Relaxed structures: Im-3m Fe(111) on Fm-3m Rb2SnCl6(111)

3 cells of Fe(111) on 1 of Rb2SnCl6(111), with [11-2] along [10-1]; the film is strained by +1.3% and +1.3% in the plane and −1.5% along its normal. The learned potential PET-MAD placed the film on the substrate, for up to three pairs of terminations. DFT then relaxed up to 6 Å on each side of the interface, with the rest of the substrate held and the rest of the film rigid, and the same atoms of each slab alone.

The interface (Cl24Fe42Rb8Sn4), relaxed in r2SCAN+rVV10:
78
Lattice="7.087 0 0 -3.5435 6.1376 0 0 0 48" pbc="T T F"
Cl 1.737 1.01 6.924
Cl 5.344 1.005 6.928
Cl 3.543 4.129 6.921
Rb 0 4.092 7.09
Sn 0.002 0 8.303
Cl 1.827 5.145 9.75
Cl -0.003 1.983 9.752
Rb 3.544 2.048 9.822
Cl -1.826 5.146 9.752
Rb 0 0 12.695
Cl 3.544 0.051 12.731
Cl 1.816 3.043 12.731
Cl 5.271 3.043 12.731
Sn 3.543 2.046 14.142
Cl 1.816 1.048 15.552
Cl 5.271 1.048 15.552
Cl 3.544 4.041 15.552
Rb 0 4.092 15.588
Rb 3.543 2.046 18.482
Cl 0 2.097 18.518
Cl -1.728 5.089 18.518
Cl 1.728 5.089 18.518
Sn 0 4.092 19.928
Cl -1.728 3.094 21.339
Cl 1.728 3.094 21.339
Cl 0 6.087 21.339
Rb 0 0 21.375
Rb 0.025 4.106 24.018
Cl 5.429 1.111 24.56
Cl 1.844 0.935 24.679
Cl 3.485 4.135 24.656
Sn 0.001 0.036 26.119
Rb 3.653 2.045 27.152
Cl 0.998 2.14 28.908
Cl -2.271 4.415 28.946
Cl 1.22 5.79 28.943
Fe 2.732 4.069 30.51
Fe -0.799 6.017 30.523
Fe -0.776 1.99 30.564
Fe 1.548 1.988 31.27
Fe -2.05 4.024 31.298
Fe 1.508 6.094 31.293
Fe 3.874 1.99 32.011
Fe 0.325 4.028 32.043
Fe -3.216 6.094 32.038
Fe -0.845 1.99 32.893
Fe 2.693 4.038 32.876
Fe -0.849 6.076 32.875
Fe 1.523 1.986 33.695
Fe -2.032 4.031 33.703
Fe 1.514 6.08 33.701
Fe 3.882 1.983 34.525
Fe 0.339 4.03 34.528
Fe -3.204 6.076 34.528
Fe -0.842 1.981 35.34
Fe 2.702 4.027 35.334
Fe -0.842 6.074 35.334
Fe 1.519 1.979 36.148
Fe -2.024 4.025 36.148
Fe 1.519 6.071 36.148
Fe 3.881 1.979 36.959
Fe 0.338 4.025 36.959
Fe -3.205 6.071 36.959
Fe -0.843 1.979 37.772
Fe 2.7 4.025 37.772
Fe -0.843 6.071 37.772
Fe 1.519 1.979 38.583
Fe -2.024 4.025 38.583
Fe 1.519 6.071 38.583
Fe 3.881 1.979 39.395
Fe 0.338 4.025 39.395
Fe -3.205 6.071 39.395
Fe -0.843 1.979 40.207
Fe 2.7 4.025 40.207
Fe -0.843 6.071 40.207
Fe 1.519 1.979 41.019
Fe -2.024 4.025 41.019
Fe 1.519 6.071 41.019

The strained slab of Im-3m Fe(111) alone (Fe42), relaxed in r2SCAN+rVV10:
42
Lattice="7.087 0 0 -3.5435 6.1376 0 0 0 24" pbc="T T F"
Fe -0.817 2.021 6.816
Fe 2.674 4.034 6.816
Fe -0.818 6.052 6.816
Fe 1.538 1.971 7.583
Fe -2.036 4.035 7.582
Fe 1.538 6.098 7.582
Fe 3.891 1.99 8.222
Fe 0.347 4.035 8.196
Fe -3.196 6.082 8.222
Fe -0.832 1.992 9.136
Fe 2.705 4.035 9.136
Fe -0.832 6.077 9.136
Fe 1.529 1.986 9.968
Fe -2.018 4.034 9.968
Fe 1.529 6.081 9.968
Fe 3.89 1.987 10.764
Fe 0.346 4.033 10.756
Fe -3.197 6.079 10.764
Fe -0.835 1.987 11.595
Fe 2.708 4.032 11.595
Fe -0.835 6.077 11.595
Fe 1.526 1.984 12.406
Fe -2.017 4.03 12.406
Fe 1.526 6.076 12.406
Fe 3.888 1.984 13.218
Fe 0.345 4.03 13.218
Fe -3.199 6.076 13.218
Fe -0.836 1.984 14.03
Fe 2.707 4.03 14.03
Fe -0.836 6.076 14.03
Fe 1.526 1.984 14.842
Fe -2.017 4.03 14.842
Fe 1.526 6.076 14.842
Fe 3.888 1.984 15.654
Fe 0.345 4.03 15.654
Fe -3.199 6.076 15.654
Fe -0.836 1.984 16.466
Fe 2.707 4.03 16.466
Fe -0.836 6.076 16.466
Fe 1.526 1.984 17.278
Fe -2.017 4.03 17.278
Fe 1.526 6.076 17.278
